Relaxed surfaces of Mg2Mn3O8 (R-3m)

Miller indices refer to the conventional cell with roughly a = 5.8 Å, c = 14.4 Å. A slab's termination, or an adsorbate's site, needn't be the most stable one. Unless it was free, the lattice is the bulk crystal's, which may come from another functional.

A (01-12) slab (12 Mg, 18 Mn and 48 O atoms), relaxed in r2SCAN:
78
Lattice="5.7562 0 0 0 11.8259 0 0 0 26.971" pbc="T T F"
O 0 2.437 7.171
O 2.878 2.464 7.299
O 0 0.07 7.357
Mn 1.402 1.308 7.413
Mn 4.354 1.308 7.413
O 2.878 11.818 7.474
O 1.545 1.202 9.223
O 4.212 1.202 9.223
O 1.618 7.113 9.181
O 4.138 7.113 9.181
Mg 2.878 2.923 9.323
Mg 0 6.03 9.433
Mg 2.878 8.637 9.424
Mg 0 11.618 9.353
Mn 2.878 11.651 9.358
O 1.526 4.504 9.544
O 4.23 4.504 9.544
Mn 2.878 5.915 9.53
O 1.562 10.311 9.527
O 4.194 10.311 9.527
O 2.878 5.651 11.346
O 2.878 11.534 11.285
O 2.878 3.14 11.401
Mn 1.423 4.367 11.404
Mn 4.333 4.367 11.404
O 0 5.62 11.441
Mn 1.441 10.262 11.436
Mn 4.315 10.262 11.436
O 0 11.496 11.4
O 0 3.094 11.545
O 2.878 9.034 11.469
O 0 8.996 11.574
O 1.329 4.284 13.31
O 4.427 4.284 13.31
O 1.33 10.218 13.322
O 4.426 10.218 13.322
Mg 2.878 2.945 13.447
Mg 0 0 13.486
Mn 0 2.961 13.471
Mg 0 5.913 13.485
Mn 0 8.865 13.5
Mg 2.878 8.88 13.523
O 1.33 1.608 13.649
O 4.426 1.608 13.649
O 1.329 7.541 13.66
O 4.427 7.541 13.66
O 0 2.831 15.397
O 0 8.731 15.426
Mn 1.441 1.564 15.536
Mn 4.315 1.564 15.536
O 2.878 2.793 15.502
O 0 6.206 15.53
O 0 0.33 15.572
O 2.878 6.175 15.625
Mn 1.423 7.458 15.567
Mn 4.333 7.458 15.567
O 2.878 8.686 15.57
O 2.878 0.293 15.687
O 1.562 1.515 17.445
O 4.194 1.515 17.445
Mn 2.878 5.911 17.441
O 1.526 7.322 17.427
O 4.23 7.322 17.427
Mg 2.878 3.189 17.547
Mg 0 5.796 17.538
Mg 0 0.208 17.618
Mn 2.878 0.176 17.613
Mg 2.878 8.903 17.647
O 1.545 10.624 17.748
O 4.212 10.624 17.748
O 1.618 4.714 17.791
O 4.138 4.714 17.791
O 2.878 0.007 19.497
Mn 1.402 10.518 19.558
Mn 4.354 10.518 19.558
O 0 11.756 19.615
O 2.878 9.362 19.671
O 0 9.388 19.799

A (01-15) slab (20 Mg, 30 Mn and 80 O atoms), relaxed in r2SCAN with the first 48 atoms held:
130
Lattice="5.7562 0 0 0 19.2817 0 0 0 26.6348" pbc="T T F"
O 1.548 8.931 11.049
O 4.208 8.931 11.049
O 1.33 18.572 11.049
O 4.426 18.572 11.049
Mn 0 0.575 11.469
Mg 2.878 0.575 11.469
Mg 0 10.215 11.469
Mn 2.878 10.215 11.469
O 1.33 1.859 11.888
O 4.426 1.859 11.888
O 1.548 11.499 11.888
O 4.208 11.499 11.888
O 2.878 6.946 12.218
O 0 16.587 12.218
O 0 6.858 12.317
O 2.878 16.499 12.317
Mg 0 3.247 12.733
Mn 1.439 8.067 12.733
Mn 4.317 8.067 12.733
Mg 2.878 12.888 12.733
Mn 1.439 17.708 12.733
Mn 4.317 17.708 12.733
O 2.878 9.277 13.149
O 0 18.917 13.149
O 0 9.189 13.248
O 2.878 18.83 13.248
O 1.33 4.635 13.578
O 4.426 4.635 13.578
O 1.548 14.276 13.578
O 4.208 14.276 13.578
Mn 0 5.919 13.997
Mg 2.878 5.919 13.997
Mg 0 15.56 13.997
Mn 2.878 15.56 13.997
O 1.33 7.204 14.417
O 4.426 7.204 14.417
O 1.548 16.844 14.417
O 4.208 16.844 14.417
O 0 2.65 14.746
O 2.878 12.291 14.746
O 2.878 2.562 14.845
O 0 12.203 14.845
Mn 1.439 3.771 15.262
Mn 4.317 3.771 15.262
Mg 0 8.592 15.262
Mn 1.439 13.412 15.262
Mn 4.317 13.412 15.262
Mg 2.878 18.233 15.262
O 2.878 5.789 7.243
O 0 5.93 7.178
O 0 15.43 7.243
O 2.878 15.571 7.178
Mn 1.397 7.075 7.68
Mn 4.359 7.075 7.68
O 0 8.278 7.669
Mn 1.481 16.716 7.68
Mn 4.275 16.716 7.68
O 2.878 17.919 7.669
Mg 2.878 2.218 7.909
Mg 0 11.859 7.909
O 2.878 8.149 8.136
O 0 17.79 8.136
O 1.533 3.528 8.463
O 4.223 3.528 8.463
O 1.345 13.169 8.463
O 4.411 13.169 8.463
Mg 0 4.866 8.877
Mn 2.878 4.908 8.881
Mn 0 14.549 8.881
Mg 2.878 14.507 8.877
O 1.562 6.123 9.368
O 4.195 6.123 9.368
O 1.316 15.764 9.368
O 4.44 15.764 9.368
O 2.878 1.561 9.707
O 0 11.202 9.707
O 0 1.524 9.776
O 2.878 11.165 9.776
Mn 1.43 2.729 10.226
Mn 4.326 2.729 10.226
Mg 2.878 7.555 10.184
Mn 1.448 12.37 10.226
Mn 4.308 12.37 10.226
Mg 0 17.196 10.184
O 2.878 3.914 10.592
O 0 13.555 10.592
O 0 3.85 10.695
O 2.878 13.491 10.695
O 0 4.998 15.669
O 2.878 14.639 15.669
O 2.878 4.897 15.758
O 0 14.538 15.758
O 1.563 0.354 16.085
O 4.193 0.354 16.085
O 1.315 9.994 16.085
O 4.441 9.994 16.085
Mg 0 1.597 16.504
Mn 2.878 1.594 16.528
Mn 0 11.235 16.528
Mg 2.878 11.238 16.504
O 1.544 2.916 16.943
O 4.212 2.916 16.943
O 1.334 12.557 16.943
O 4.422 12.557 16.943
O 2.878 7.901 17.241
O 0 7.985 17.183
O 0 17.542 17.241
O 2.878 17.626 17.183
Mg 2.878 4.3 17.772
Mn 1.443 9.101 17.829
Mn 4.313 9.101 17.829
Mg 0 13.941 17.772
Mn 1.435 18.742 17.829
Mn 4.321 18.742 17.829
O 0 0.552 18.224
O 2.878 0.664 18.218
O 2.878 10.193 18.224
O 0 10.305 18.218
O 1.64 5.611 18.598
O 4.116 5.611 18.598
O 1.238 15.252 18.598
O 4.519 15.252 18.598
Mg 0 6.686 18.738
Mn 2.878 6.89 18.726
Mg 2.878 16.326 18.738
Mn 0 16.531 18.726
O 1.502 8.041 19.305
O 4.254 8.041 19.305
O 1.376 17.682 19.305
O 4.38 17.682 19.305

A (0001) slab (8 Mg, 12 Mn and 32 O atoms), relaxed in r2SCAN with the first 26 atoms held:
52
Lattice="5.7562 0 0 -2.8781 4.985 0 0 0 32.4505" pbc="T T F"
Mg 2.878 1.662 12.051
O 0 0 13.524
O 2.878 0.126 13.483
O 1.548 2.43 13.483
O 4.208 2.43 13.483
Mn 1.439 0.831 14.496
Mn 4.317 0.831 14.496
Mg 0 3.323 14.496
Mn 2.878 3.323 14.496
O 0 1.536 15.509
O 2.878 1.662 15.468
O -1.548 4.217 15.509
O 1.548 4.217 15.509
Mg 0 0 16.941
O 1.33 0.768 18.373
O 4.426 0.768 18.373
O 0 3.323 18.414
O 2.878 3.449 18.373
Mn 0 1.662 19.387
Mg 2.878 1.662 19.387
Mn -1.439 4.154 19.387
Mn 1.439 4.154 19.387
O 0 0 20.359
O -1.33 2.555 20.4
O 1.33 2.555 20.4
O 0 4.859 20.4
Mg 0 3.323 7.312
O 0 1.765 8.517
O -1.35 4.103 8.517
O 1.35 4.103 8.517
O 2.878 1.662 8.575
Mg 0 0 9.6
Mn 2.878 0.012 9.576
Mn 1.449 2.487 9.576
Mn 4.307 2.487 9.576
O 0 3.323 10.517
O 1.552 0.896 10.582
O 4.204 0.896 10.582
O 2.878 3.193 10.582
Mg 0 3.323 21.874
O 2.878 1.662 23.329
O 0 1.822 23.255
O -1.301 4.074 23.255
O 1.301 4.074 23.255
Mg 0 0 24.057
Mn 2.878 0.019 24.344
Mn 1.456 2.483 24.344
Mn 4.301 2.483 24.344
O 1.493 0.862 25.191
O 4.263 0.862 25.191
O 2.878 3.26 25.191
O 0 3.323 25.285

A (0001) slab (16 Mg, 24 Mn and 64 O atoms), relaxed in r2SCAN:
104
Lattice="5.7562 0 0 0 9.97 0 0 0 33.8826" pbc="T T F"
Mg 2.878 8.307 7.454
O 2.878 1.632 8.588
O 0 1.742 8.621
O 1.374 4.132 8.638
O 4.383 4.132 8.638
O 0 6.676 8.614
O 2.878 6.742 8.574
O 1.517 9.08 8.552
O 4.24 9.08 8.552
Mn 1.42 2.512 9.527
Mn 4.336 2.512 9.527
Mn 0 4.942 9.537
Mg 0 0.013 9.639
Mn 2.878 0.045 9.624
Mn 1.423 7.462 9.636
Mn 4.334 7.462 9.636
Mg 2.878 4.969 9.728
O 0 3.327 10.534
O 1.563 0.877 10.607
O 4.193 0.877 10.607
O 2.878 3.167 10.603
O 1.326 5.911 10.629
O 4.43 5.911 10.629
O 0 8.187 10.625
O 2.878 8.304 10.561
Mg 2.878 1.693 12.026
Mg 0 6.618 12.064
O 2.878 0.13 13.472
O 1.547 2.435 13.481
O 4.209 2.435 13.481
O 2.878 4.986 13.527
O 0 5.105 13.491
O 1.33 7.41 13.482
O 4.426 7.41 13.482
O 0 9.969 13.514
Mn 1.44 0.831 14.486
Mn 4.316 0.831 14.486
Mg 0 3.322 14.504
Mn 2.878 3.322 14.497
Mn 1.44 5.815 14.502
Mn 4.316 5.815 14.502
Mn 0 8.309 14.492
Mg 2.878 8.309 14.488
O 0 1.533 15.503
O 2.878 1.659 15.462
O 1.549 4.217 15.514
O 4.207 4.217 15.514
O 2.878 6.522 15.512
O 0 6.649 15.47
O 1.331 9.202 15.501
O 4.425 9.202 15.501
Mg 0 0.002 16.934
Mg 2.878 4.983 16.949
O 1.329 0.768 18.369
O 4.427 0.768 18.369
O 0 3.326 18.421
O 2.878 3.451 18.38
O 1.547 5.752 18.382
O 4.209 5.752 18.382
O 2.878 8.306 18.413
O 0 8.432 18.371
Mn 0 1.663 19.386
Mg 2.878 1.663 19.379
Mn 1.438 4.153 19.397
Mn 4.318 4.153 19.397
Mg 0 6.646 19.395
Mn 2.878 6.646 19.391
Mn 1.438 9.14 19.38
Mn 4.318 9.14 19.38
O 1.331 2.55 20.402
O 4.425 2.55 20.402
O 0 4.855 20.411
O 2.878 4.986 20.369
O 1.548 7.545 20.401
O 4.208 7.545 20.401
O 2.878 9.85 20.392
O 0 9.969 20.356
Mg 2.878 8.337 21.819
Mg 0 3.292 21.857
O 2.878 1.658 23.349
O 0 1.818 23.281
O 1.315 4.108 23.276
O 4.441 4.108 23.276
O 0 6.651 23.321
O 2.878 6.768 23.258
O 1.552 9.045 23.254
O 4.204 9.045 23.254
Mg 0 0.016 24.155
Mg 2.878 4.972 24.244
Mn 1.456 7.493 24.246
Mn 4.301 7.493 24.246
Mn 2.878 0.043 24.346
Mn 0 4.941 24.258
Mn 1.458 2.473 24.356
Mn 4.298 2.473 24.356
O 1.505 0.854 25.245
O 4.252 0.854 25.245
O 2.878 3.243 25.263
O 0 3.354 25.295
O 1.362 5.875 25.331
O 4.395 5.875 25.331
O 0 8.213 25.309
O 2.878 8.279 25.269
Mg 0 6.648 26.429
